Relaxed point defects in Fe7Co4Ga (P-1)

Each is one defect in a periodic cell, named by the atoms that it adds and removes. Nearby atoms may have rearranged, and its site needn't be the most stable one. Unless it was free, the lattice is the bulk crystal's, which may come from another functional.

One interstitial H atom (Co16Fe28Ga4H, net moment 105.1 μB), relaxed in r2SCAN with the lattice free:
49
Lattice="-4.2555 -4.2991 6.0647 1.6977 9.779 0.0487 -10.3101 -4.8922 0.0109" pbc="T T T"
Fe -4.791 -0.001 0.035
Ga -4.311 2.459 0.036
Fe -6.855 1.214 0.067
Fe -2.075 1.254 0.063
Fe -5.998 6.099 0.082
Fe -1.265 6.09 0.072
Co -9.012 -4.281 2.016
Co -6.44 -3.082 2.048
Fe -1.286 -0.629 2.036
Co -11.167 -3.083 2.085
Fe -8.543 -1.83 2.068
Fe -3.814 -1.839 2.057
Fe -6.025 -0.627 2.057
Co -8.164 0.61 2.054
Co -3.429 0.612 2.055
Co -10.323 1.8 2.104
Co -5.593 1.805 2.087
Fe -7.691 3.055 2.094
Fe -2.962 3.056 2.082
Fe -5.167 4.259 2.067
Fe -0.438 4.265 2.061
Co -2.582 5.499 2.06
Fe -7.706 -3.655 3.972
Fe -9.902 -2.462 4.039
Fe -5.171 -2.463 4.016
Co -7.274 -1.211 4.032
Co -2.54 -1.216 4.013
Fe -4.323 2.423 4.044
Co -6.425 3.664 4.041
Co -1.692 3.677 4.036
Co -10.286 -4.911 4.052
Fe -12.424 -3.675 4.059
Co -9.433 -0.019 4.08
Co -4.702 -0.021 4.064
Fe -11.575 1.216 4.08
Fe -6.845 1.217 4.064
Fe -9.053 2.423 4.058
Co -3.846 4.863 4.077
H -7.477 -4.127 5.567
Fe -11.595 -5.509 6.041
Fe -13.713 -4.307 6.097
Ga -13.283 -1.864 6.108
Ga -3.83 -1.855 6.071
Fe -10.749 -0.616 6.065
Fe -6.015 -0.616 6.055
Fe -8.135 0.595 6.101
Ga -7.703 3.032 6.107
Fe -5.148 4.212 6.103
Fe -2.555 5.479 6.105
